Relaxed crystal structures

Lu2ZrO5 (C2/m), relaxed in r2SCAN:
{"group": "C2/m", "cell": {"a": 19.206, "b": 3.627, "c": 6.471, "beta": 110.72}, "sites": [["Lu", "4i", 0.2614, 0, 0.279], ["Lu", "4i", 0.083, 0, 0.4339], ["Zr", "4i", 0.5801, 0, 0.9081], ["O", "4i", 0.558, 0, 0.1936], ["O", "4i", 0.6937, 0, 0.0674], ["O", "4i", 0.0435, 0, 0.7625], ["O", "4i", 0.1978, 0, 0.4971], ["O", "4i", 0.6168, 0, 0.6352]]}
